Relaxed structures from a DFT study of the coincidence interface of tetragonal MoSi2(110) with O-terminated α-quartz SiO2(0001)

They can include metastable forms and reference structures, such as a clean host or a free molecule. Learned potentials proposed many of the starting structures, and made any amorphous part.

A slab (Mo38O84Si111), relaxed in r2SCAN with the first 21 atoms held:
233
Lattice="13.5521 0 0 6.7438 11.755 0 0 0 30.8272" pbc="T T F"
Si 2.061 1.657 23.661
Si 6.896 3.337 23.661
Si 11.732 5.016 23.661
Si 16.567 6.695 23.661
Si 7.851 8.374 23.661
Si 12.686 10.054 23.661
Si 17.521 11.733 23.661
O 2.021 0.115 24.3
O 6.856 1.794 24.3
O 11.692 3.473 24.3
O 2.975 5.153 24.3
O 7.811 6.832 24.3
O 12.646 8.511 24.3
O 17.481 10.191 24.3
O 10.458 1.1 24.827
O 1.741 2.78 24.827
O 6.577 4.459 24.827
O 11.412 6.138 24.827
O 16.248 7.817 24.827
O 7.531 9.497 24.827
O 12.366 11.176 24.827
Si 3.938 0.585 5.879
Si 8.461 0.589 5.901
Si 12.967 0.586 5.883
Si 3.994 3.234 5.878
Si 8.517 3.23 5.907
Si 13.021 3.231 5.911
Si 6.183 4.509 5.884
Si 10.706 4.498 5.913
Si 15.214 4.504 5.906
Si 6.241 7.146 5.877
Si 10.758 7.146 5.902
Si 15.267 7.152 5.89
Si 8.429 8.416 5.875
Si 12.954 8.416 5.895
Si 17.461 8.421 5.879
Mo 6.193 9.747 5.948
Si 8.485 11.067 5.872
Si 13.006 11.076 5.884
Si 17.514 11.073 5.886
Mo 1.7 1.914 5.953
Mo 6.231 1.914 5.962
Mo 10.741 1.909 5.98
Mo 3.945 5.828 5.959
Mo 8.477 5.818 5.964
Mo 12.985 5.82 5.971
Mo 10.723 9.74 5.952
Mo 15.231 9.749 5.964
Si 5.116 1.267 8.104
Si 9.633 1.274 8.149
Si 14.142 1.264 8.113
Si 2.812 2.555 8.108
Si 7.34 2.556 8.128
Si 11.851 2.559 8.14
Si 7.362 5.179 8.121
Si 11.876 5.176 8.146
Si 16.39 5.185 8.121
Si 5.062 6.474 8.11
Si 9.583 6.462 8.124
Si 14.096 6.468 8.128
Mo 7.337 7.777 8.14
Si 9.605 9.095 8.106
Si 14.125 9.109 8.124
Si 18.638 9.096 8.106
Si 7.31 10.381 8.102
Si 11.832 10.381 8.116
Si 16.343 10.395 8.125
Mo 9.582 11.703 8.13
Mo 5.087 3.867 8.156
Mo 9.607 3.871 8.179
Mo 14.12 3.868 8.172
Mo 11.858 7.779 8.158
Mo 16.362 7.797 8.155
Mo 14.105 11.704 8.159
Mo 18.618 11.703 8.157
Si 3.955 0.591 10.352
Si 8.489 0.629 10.405
Si 12.973 0.605 10.4
Mo 1.698 1.905 10.378
Mo 6.23 1.913 10.401
Mo 10.729 1.927 10.405
Si 3.966 3.23 10.391
Si 6.209 4.515 10.409
Si 15.253 4.511 10.436
Mo 3.949 5.84 10.383
Mo 8.477 5.813 10.418
Mo 12.989 5.816 10.423
Si 6.209 7.126 10.411
Si 10.736 7.125 10.38
Si 15.241 7.149 10.386
Si 8.46 8.427 10.398
Si 17.503 8.445 10.408
Si 13.014 8.458 10.433
Mo 6.198 9.719 10.359
Mo 10.711 9.734 10.37
Mo 15.211 9.751 10.443
Si 8.438 11.035 10.389
Si 12.961 11.054 10.415
Si 17.501 11.065 10.4
Si 8.503 3.225 10.464
Si 12.979 3.202 10.481
Si 10.738 4.495 10.504
Mo 5.065 3.868 12.541
Si 14.091 1.245 12.591
Si 5.014 1.272 12.563
Si 2.852 2.468 12.581
Si 9.619 6.488 12.626
Si 14.145 6.508 12.616
Mo 7.361 7.747 12.601
Mo 11.924 7.811 12.602
Mo 16.341 7.871 12.626
Si 7.271 10.332 12.627
Si 16.327 10.5 12.593
Mo 9.507 11.667 12.567
Mo 14.012 11.728 12.627
Mo 18.628 11.731 12.556
Si 9.725 1.319 12.695
Si 7.281 2.59 12.682
Mo 14.233 3.828 12.71
Si 11.972 5.097 12.726
Si 7.365 5.155 12.655
Si 16.443 5.25 12.668
Si 5.04 6.466 12.662
Si 9.622 9.063 12.658
Si 18.671 9.134 12.675
Si 11.771 10.396 12.658
Mo 9.628 3.903 12.803
Mo 14.133 9.178 13.33
Mo 11.975 2.445 13.676
Si 6.541 0.623 14.84
Si 7.379 6.812 14.849
Si 8.801 11.303 14.839
O 9.634 3.84 14.878
Si 15.461 3.849 14.85
Si 16.555 8.653 14.901
Si 12.119 7.547 14.95
O 3.381 3.244 15.311
O 5.219 1.361 15.439
O 12.372 1.898 15.438
O 15.372 9.673 15.477
O 5.92 6.686 15.59
O 7.405 11.696 15.582
O 13.37 6.867 15.696
O 9.503 10.179 15.735
O 8.412 5.977 15.763
O 17.795 8.742 15.936
O 11.019 7.987 16.03
O 7.452 0.267 16.11
O 15.028 4.786 16.068
Si 9.152 4.57 16.242
Si 4.365 2.426 16.37
Si 13.258 0.954 16.459
Si 5.289 7.708 16.694
Si 15.076 10.791 16.701
Si 14.155 5.95 16.79
Si 10.302 9.244 16.786
O 5.442 3.364 17.102
O 8.069 3.691 17.099
O 10.436 4.994 17.133
O 16.447 11.421 17.189
O 14.3 1.879 17.27
O 6.548 8.508 17.296
O 12.262 0.119 17.398
O 3.372 1.644 17.359
O 15.263 6.919 17.43
O 11.495 10.147 17.365
O 13.055 5.246 17.69
O 4.39 6.867 17.705
O 14.155 10.021 17.743
O 9.214 8.629 17.765
Si 6.779 3.422 18.087
Si 2.017 1.651 18.293
Si 11.561 5.034 18.318
Si 17.644 11.661 18.282
Si 7.744 8.427 18.429
Si 16.514 6.779 18.486
Si 12.695 10.046 18.477
O 6.88 2.004 18.862
O 1.929 0.196 18.957
O 11.6 3.607 19.028
O 6.603 4.634 19.123
O 16.458 5.322 19.12
O 7.746 6.963 19.052
O 17.724 10.302 19.125
O 10.593 1.203 19.172
O 12.563 8.619 19.166
O 1.995 2.878 19.302
O 11.3 6.288 19.285
O 12.565 11.372 19.345
O 16.363 8.036 19.441
O 7.487 9.634 19.432
Si 6.328 0.995 20.051
Si 11.058 2.49 20.08
Si 7.151 5.844 20.078
Si 8.139 10.94 20.141
Si 15.934 4.198 20.174
Si 11.945 7.495 20.175
Si 16.955 9.339 20.207
O 5.039 1.651 20.751
O 9.793 3.114 20.845
O 5.906 6.522 20.844
O 15.673 10.1 20.8
O 14.63 4.779 20.898
O 10.728 8.183 20.948
O 6.93 11.651 20.895
O 7.529 0.594 21.036
O 12.279 2.072 21.025
O 8.368 5.331 20.988
O 13.195 6.983 21.033
O 9.407 10.492 21.012
O 3.599 3.835 21.132
O 18.095 8.834 21.199
Si 13.163 1.03 21.914
Si 4.466 2.688 21.89
Si 9.286 4.296 21.867
Si 14.124 5.968 21.907
Si 5.42 7.668 21.919
Si 10.237 9.406 21.912
Si 15.071 11.189 21.873
O 10.594 5.055 22.442
O 9.627 0.133 22.504
O 14.446 1.795 22.503
O 5.757 3.427 22.488
O 15.426 6.747 22.454
O 6.739 8.405 22.457
O 11.539 10.148 22.479
O 3.493 1.916 22.904
O 14.082 10.424 22.877
O 12.211 0.292 22.964
O 8.339 3.626 22.968
O 13.188 5.295 23.01
O 4.469 6.952 22.985
O 9.278 8.739 22.995

A slab (Mo38O84Si111), relaxed in r2SCAN with the first 21 atoms held:
233
Lattice="13.5521 0 0 6.7438 11.755 0 0 0 30.8272" pbc="T T F"
Si 2.061 1.657 23.661
Si 6.896 3.337 23.661
Si 11.732 5.016 23.661
Si 16.567 6.695 23.661
Si 7.851 8.374 23.661
Si 12.686 10.054 23.661
Si 17.521 11.733 23.661
O 2.021 0.115 24.3
O 6.856 1.794 24.3
O 11.692 3.473 24.3
O 2.975 5.153 24.3
O 7.811 6.832 24.3
O 12.646 8.511 24.3
O 17.481 10.191 24.3
O 10.458 1.1 24.827
O 1.741 2.78 24.827
O 6.577 4.459 24.827
O 11.412 6.138 24.827
O 16.248 7.817 24.827
O 7.531 9.497 24.827
O 12.366 11.176 24.827
Si 3.462 0.077 5.918
Si 7.99 0.078 5.947
Si 12.494 0.077 5.95
Si 3.519 2.719 5.913
Si 8.042 2.716 5.946
Si 12.545 2.716 5.946
Si 5.71 3.992 5.913
Si 10.233 3.986 5.949
Si 14.738 3.988 5.936
Si 5.77 6.638 5.903
Si 10.285 6.638 5.922
Si 14.796 6.642 5.907
Si 7.961 7.908 5.91
Si 12.483 7.906 5.918
Si 16.994 7.912 5.911
Si 8.014 10.558 5.912
Si 12.539 10.563 5.921
Si 17.047 10.565 5.934
Mo 1.222 1.399 5.997
Mo 5.76 1.397 6
Mo 10.266 1.397 6.022
Mo 3.472 5.317 5.983
Mo 8.004 5.306 5.989
Mo 12.512 5.305 5.998
Mo 5.724 9.24 5.985
Mo 10.251 9.235 5.987
Mo 14.765 9.24 5.995
Si 4.641 0.756 8.145
Si 2.338 2.042 8.147
Si 6.888 4.667 8.149
Si 15.919 4.669 8.146
Si 4.597 5.959 8.126
Si 9.108 5.95 8.148
Si 13.629 5.956 8.147
Si 9.133 8.589 8.142
Si 18.167 8.591 8.146
Si 6.835 9.873 8.141
Si 9.163 0.758 8.202
Si 13.666 0.753 8.167
Si 6.866 2.043 8.163
Si 11.379 2.044 8.184
Mo 4.615 3.352 8.18
Mo 9.136 3.355 8.213
Mo 13.645 3.352 8.206
Si 11.404 4.663 8.174
Mo 6.864 7.274 8.167
Mo 11.386 7.267 8.18
Mo 15.892 7.284 8.182
Si 13.651 8.597 8.155
Si 11.359 9.877 8.15
Si 15.874 9.885 8.151
Mo 9.105 11.196 8.175
Mo 13.634 11.192 8.202
Mo 18.145 11.193 8.208
Si 3.483 0.081 10.394
Mo 1.214 1.391 10.438
Mo 5.752 1.41 10.437
Si 3.499 2.713 10.439
Mo 3.502 5.306 10.38
Mo 7.999 5.299 10.431
Mo 12.527 5.299 10.432
Si 5.735 6.613 10.419
Si 10.254 6.609 10.392
Si 14.788 6.623 10.431
Si 7.991 7.922 10.428
Si 12.515 7.937 10.434
Si 17.021 7.931 10.414
Mo 5.712 9.228 10.419
Mo 10.235 9.231 10.397
Si 7.955 10.526 10.436
Si 8.007 0.123 10.46
Si 12.499 0.089 10.461
Mo 10.261 1.405 10.471
Si 8.025 2.717 10.481
Si 12.516 2.695 10.53
Si 5.739 4.003 10.455
Si 10.267 3.982 10.52
Si 14.779 3.993 10.459
Mo 14.724 9.252 10.47
Si 12.479 10.546 10.475
Si 17.015 10.55 10.506
Si 4.552 0.745 12.612
Si 2.382 1.922 12.64
Mo 4.585 3.345 12.61
Si 15.964 4.794 12.598
Si 9.157 5.971 12.617
Mo 11.412 7.247 12.6
Mo 6.904 7.251 12.6
Mo 15.883 7.324 12.558
Mo 9.047 11.15 12.599
Si 13.575 0.741 12.674
Si 9.228 0.82 12.73
Si 6.829 2.12 12.705
Si 11.529 4.583 12.717
Si 6.914 4.668 12.719
Si 4.59 5.944 12.681
Si 13.664 5.964 12.68
Si 18.202 8.525 12.656
Si 9.149 8.556 12.687
Si 6.812 9.811 12.74
Si 11.275 9.88 12.74
Mo 13.548 11.261 12.687
Mo 13.817 3.344 12.762
Mo 9.192 3.402 12.783
Si 15.811 9.938 12.797
Mo 18.109 11.169 12.754
Mo 13.647 8.616 12.85
Mo 11.417 2.071 13.794
Si 15.314 3.659 14.793
Si 7.221 6.457 14.848
Si 6.303 0.461 14.872
O 9.645 3.428 14.897
Si 8.48 11.126 14.909
Si 11.787 7.294 14.963
Si 17.602 10.21 14.995
O 3.332 3.184 15.199
O 4.999 1.178 15.523
O 12.049 1.857 15.57
O 8.422 5.673 15.587
O 7.151 11.688 15.64
O 13.118 6.794 15.725
O 18.284 8.918 15.68
O 16.168 10.381 15.748
O 14.93 4.771 15.885
O 5.96 6.541 15.859
O 7.46 0.47 15.992
O 10.822 8.055 15.984
O 9.294 10.271 15.978
Si 9.147 4.304 16.192
Si 4.229 2.37 16.356
Si 12.995 0.924 16.528
Si 14.034 5.86 16.712
Si 5.347 7.799 16.706
Si 15.14 11.141 16.775
Si 10.229 9.291 16.863
O 5.354 3.265 17.084
O 8.009 3.544 17.074
O 10.399 4.844 17.079
O 3.127 1.703 17.304
O 11.489 10.167 17.322
O 11.965 0.003 17.364
O 14.022 1.808 17.398
O 15.097 6.817 17.424
O 6.611 8.511 17.396
O 14.141 10.088 17.47
O 13.009 5.044 17.614
O 4.188 7.172 17.598
O 9.333 0.226 17.751
O 9.268 8.645 17.948
Si 6.706 3.358 18.061
Si 1.835 1.656 18.312
Si 11.522 4.956 18.279
Si 16.391 6.783 18.422
Si 12.757 10.028 18.353
Si 7.773 8.421 18.546
Si 17.5 11.685 18.483
O 6.816 1.974 18.88
O 1.873 0.203 18.987
O 16.529 5.294 19.009
O 12.653 8.579 19.019
O 17.503 10.17 19.009
O 11.507 3.576 19.077
O 6.579 4.62 19.053
O 7.774 6.937 19.119
O 11.329 6.286 19.171
O 1.873 2.914 19.282
O 12.653 11.296 19.314
O 16.164 7.924 19.51
O 7.462 9.619 19.55
O 10.887 1.069 19.572
Si 6.324 0.932 20.056
Si 15.957 4.217 20.107
Si 7.135 5.785 20.07
Si 11.969 7.513 20.065
Si 16.848 9.229 20.19
Si 8.097 10.968 20.194
Si 11.124 2.523 20.25
O 5.028 1.547 20.781
O 10.759 8.266 20.809
O 15.64 10.047 20.847
O 14.701 4.869 20.855
O 5.903 6.464 20.853
O 6.869 11.725 20.884
O 7.54 0.575 21.04
O 9.795 3.063 20.952
O 3.625 3.77 21.035
O 8.338 5.241 20.978
O 13.169 6.997 20.993
O 18.079 8.759 21.096
O 9.376 10.549 21.067
O 12.375 2.309 21.218
Si 4.474 2.654 21.867
Si 9.28 4.285 21.909
Si 14.118 6.004 21.881
Si 5.413 7.643 21.892
Si 10.235 9.406 21.873
Si 15.072 11.175 21.888
Si 13.167 1.094 21.953
O 9.631 0.121 22.503
O 14.492 1.798 22.497
O 5.777 3.399 22.455
O 10.577 5.079 22.454
O 15.395 6.786 22.483
O 6.709 8.396 22.466
O 11.534 10.122 22.481
O 3.501 1.94 22.922
O 9.267 8.682 22.922
O 14.083 10.431 22.904
O 12.208 0.324 22.971
O 8.355 3.64 23.036
O 13.171 5.296 22.96
O 4.455 6.948 22.966

A periodic cell (Mo47O84Si129), relaxed in r2SCAN with the first 48 atoms held:
260
Lattice="13.5521 0 0 6.7438 11.755 0 -0.3492 -0.0214 22.9423" pbc="T T T"
Si 11.755 2.924 0.214
Si 16.511 5.204 0.899
Si 14.201 8.97 0.928
Si 11.928 5.315 1.021
Si 16.348 10.415 0.983
Si 7.39 2.471 1.092
Si 7.372 5.053 1.14
Si 7.349 10.39 1.106
Si 11.913 10.464 1.122
Si 9.685 6.475 1.169
Si 2.932 2.704 1.314
Mo 16.514 7.814 1.324
Mo 9.684 11.626 1.283
Mo 9.665 3.846 1.389
Mo 14.153 3.912 1.35
Si 14.214 6.468 1.43
Mo 7.365 7.794 1.386
Mo 18.674 11.575 1.368
Mo 14.141 11.664 1.422
Si 5.2 1.276 1.492
Mo 5.162 3.832 1.468
Si 5.188 6.374 1.501
Mo 11.899 7.837 1.461
Si 9.77 9.127 1.51
Si 9.543 1.252 1.565
Si 18.676 9.068 1.609
Si 13.552 1.611 1.753
Si 11.629 4.915 21.046
Si 16.412 6.561 21.291
Si 6.897 3.696 21.406
Si 12.889 10.057 21.369
Si 10.749 0.169 21.506
Si 2.037 1.526 21.527
O 11.441 3.391 21.56
Si 7.869 8.209 21.615
O 2.691 5.187 22.152
O 13.506 8.804 22.188
O 2.252 0.127 22.298
O 11.479 5.898 22.324
O 16.265 7.817 22.269
O 7.321 2.45 22.35
O 6.627 4.956 22.401
O 17.121 10.687 22.513
O 12.354 11.065 22.545
O 7.086 9.258 22.631
O 11.217 1.247 22.662
O 1.825 2.641 22.718
O 8.364 7.029 22.671
Mo 1.795 1.878 3.534
Si 10.8 4.497 3.504
Si 15.302 4.522 3.543
Si 8.546 11.031 3.537
Si 13.064 11.014 3.548
Si 17.543 11.028 3.536
Si 4.023 0.556 3.591
Mo 10.828 1.865 3.637
Si 4.043 3.222 3.613
Si 8.57 3.199 3.559
Si 13.043 3.301 3.574
Si 6.297 4.475 3.575
Mo 8.55 5.82 3.587
Mo 13.068 5.835 3.61
Si 6.306 7.109 3.623
Si 10.816 7.125 3.589
Si 15.346 7.14 3.565
Si 8.508 8.404 3.581
Si 13.054 8.448 3.561
Si 8.527 0.547 3.655
Si 13.064 0.467 3.716
Mo 6.283 1.884 3.661
Mo 4.03 5.826 3.66
Si 17.526 8.414 3.664
Mo 6.289 9.723 3.662
Mo 10.782 9.739 3.667
Mo 15.319 9.723 3.661
Si 5.183 1.241 5.836
Si 2.885 2.54 5.839
Mo 14.196 3.843 5.846
Si 7.439 5.159 5.839
Si 9.656 6.445 5.827
Si 14.169 6.463 5.831
Si 9.673 9.076 5.845
Si 14.195 9.087 5.843
Si 0.664 1.254 5.862
Si 9.712 1.255 5.853
Si 7.429 2.547 5.874
Si 11.934 2.553 5.867
Mo 5.161 3.851 5.878
Mo 9.688 3.853 5.862
Si 2.894 5.161 5.871
Si 11.937 5.163 5.856
Si 5.142 6.454 5.853
Mo 7.413 7.76 5.881
Mo 11.929 7.765 5.871
Mo 16.437 7.772 5.901
Si 5.159 9.075 5.869
Si 7.407 10.362 5.883
Si 11.922 10.373 5.874
Si 16.422 10.375 5.857
Mo 9.644 11.703 5.86
Mo 14.178 11.687 5.891
Mo 18.695 11.685 5.891
Si 4.024 0.577 8.077
Si 8.564 0.611 8.108
Si 13.043 0.59 8.134
Mo 1.763 1.898 8.112
Mo 6.304 1.893 8.129
Mo 10.804 1.912 8.117
Si 4.042 3.212 8.108
Si 6.287 4.499 8.129
Mo 4.022 5.82 8.118
Mo 8.554 5.797 8.138
Mo 13.065 5.798 8.132
Si 6.291 7.106 8.14
Si 10.811 7.111 8.086
Si 15.311 7.133 8.106
Si 8.533 8.405 8.131
Si 13.08 8.437 8.138
Si 17.576 8.423 8.136
Mo 6.273 9.704 8.111
Mo 10.784 9.719 8.108
Si 8.514 11.026 8.13
Si 13.039 11.038 8.14
Si 17.575 11.053 8.142
Si 8.581 3.209 8.162
Si 13.056 3.195 8.177
Si 10.813 4.48 8.189
Si 15.319 4.495 8.159
Mo 15.282 9.733 8.187
Si 0.596 1.256 10.332
Si 5.098 1.26 10.292
Si 2.921 2.461 10.3
Mo 5.141 3.85 10.26
Si 9.702 6.452 10.337
Si 14.217 6.483 10.324
Mo 12.003 7.793 10.333
Si 16.4 10.486 10.332
Mo 9.578 11.66 10.305
Mo 18.696 11.734 10.303
Si 9.785 1.298 10.391
Si 7.364 2.584 10.399
Mo 14.293 3.828 10.442
Mo 9.724 3.867 10.448
Si 7.457 5.116 10.381
Si 12.041 5.077 10.42
Si 2.969 5.227 10.398
Si 5.125 6.444 10.384
Mo 7.442 7.717 10.352
Mo 16.414 7.846 10.351
Si 9.702 9.041 10.383
Si 5.198 9.123 10.408
Si 7.341 10.321 10.379
Si 11.839 10.39 10.377
Mo 14.099 11.713 10.359
Mo 14.184 9.145 11.022
Mo 11.973 2.461 11.428
Si 15.52 3.886 12.545
Si 8.867 11.315 12.549
Si 6.685 0.559 12.567
O 9.888 3.719 12.589
Si 7.509 6.775 12.579
Si 16.639 8.681 12.575
Si 12.288 7.581 12.67
O 3.409 3.176 13.007
O 5.322 1.255 13.163
O 12.45 1.949 13.246
O 15.463 9.616 13.306
O 8.549 5.864 13.445
O 7.503 11.735 13.351
O 6.124 6.726 13.487
O 13.512 6.901 13.496
O 9.51 10.152 13.47
O 17.93 8.821 13.561
O 15.2 4.833 13.825
O 11.24 8.071 13.803
O 7.573 0.233 13.896
Si 9.279 4.45 13.881
Si 4.404 2.325 13.991
Si 13.306 0.952 14.194
Si 5.386 7.844 14.397
Si 10.344 9.232 14.482
Si 15.099 10.701 14.501
Si 14.263 5.936 14.554
O 5.447 3.301 14.74
O 8.126 3.573 14.683
O 10.482 4.818 14.92
O 3.42 1.507 14.986
O 6.562 8.748 15.042
O 12.28 0.056 15.079
O 14.305 1.768 15.191
O 11.372 10.219 15.242
O 16.437 11.206 15.214
O 13.127 5.183 15.4
O 15.281 6.861 15.407
O 9.259 8.475 15.392
O 4.439 7.105 15.468
O 14.056 9.964 15.482
Si 6.805 3.473 15.63
Si 2.16 1.747 15.996
Si 11.637 5.02 16.025
Si 7.804 8.611 16.08
Si 17.755 11.626 16.062
Si 16.621 6.972 16.32
Si 12.635 10.136 16.251
O 6.614 4.843 16.467
O 6.891 2.208 16.655
O 2.331 3.195 16.664
O 10.717 1.254 16.849
O 11.316 6.376 16.856
O 7.587 7.282 16.933
O 11.726 3.72 16.981
O 7.819 9.937 16.973
O 2.213 0.568 17.098
O 12.439 8.823 17.144
O 18.039 10.427 17.117
O 12.637 11.513 17.074
O 3.24 5.632 17.182
O 16.449 8.292 17.234
Si 7.17 5.874 17.576
Si 6.466 1.101 17.765
Si 11.171 2.463 17.829
Si 2.572 4.306 17.804
Si 11.869 7.5 17.875
Si 8.406 11.063 17.953
Si 17.254 9.401 18.105
O 8.51 5.233 18.206
O 14.686 4.711 18.416
O 7.812 0.678 18.572
O 5.996 6.196 18.639
O 5.282 1.658 18.723
O 9.88 2.983 18.659
O 13.137 6.907 18.671
O 12.347 1.914 18.806
O 10.624 7.981 18.8
O 7.153 11.532 18.843
O 3.606 3.728 18.885
O 16.155 10.258 18.942
O 9.609 10.455 18.852
O 4.809 8.625 19.004
Si 9.25 4.327 19.313
Si 14.065 5.823 19.421
Si 15.229 11.408 19.629
Si 13.136 0.837 19.724
Si 4.437 2.629 19.718
Si 5.451 7.294 19.704
Si 10.243 9.248 19.738
O 10.469 5.197 19.945
O 15.288 6.596 20.119
O 8.128 3.949 20.4
O 13.114 5.034 20.446
O 11.614 9.711 20.441
O 14.03 10.734 20.459
O 9.462 0.521 20.605
O 3.35 1.818 20.609
O 5.515 3.392 20.635
O 4.328 6.58 20.593
O 6.757 7.716 20.572
O 18.79 11.719 20.568
O 0.662 1.588 20.665
O 9.14 8.804 20.842
